Relaxed point defects in ErOs3B2 (P6/mmm)

Each is one defect in a periodic cell, named by the atoms that it adds and removes. Nearby atoms may have rearranged, and its site needn't be the most stable one. Unless it was free, the lattice is the bulk crystal's, which may come from another functional.

One interstitial H atom (B4Er2HOs6), relaxed in r2SCAN with the lattice free:
13
Lattice="2.8135 4.797 0 2.7476 -4.759 0 0 0 -6.061" pbc="T T T"
H 4.364 -0.654 -4.554
Os 2.744 0.023 -4.554
Os 1.392 2.364 -4.554
Os 4.171 2.407 -4.554
B 2.669 -1.632 -3.033
Er 0.129 0.074 -3.014
B 2.741 1.582 -3.027
Os 4.155 -2.286 -1.523
Os 2.845 -0.018 -1.523
Os 4.128 2.382 -1.523
B 2.669 -1.632 -0.013
Er 0.129 0.074 -0.032
B 2.741 1.582 -0.019
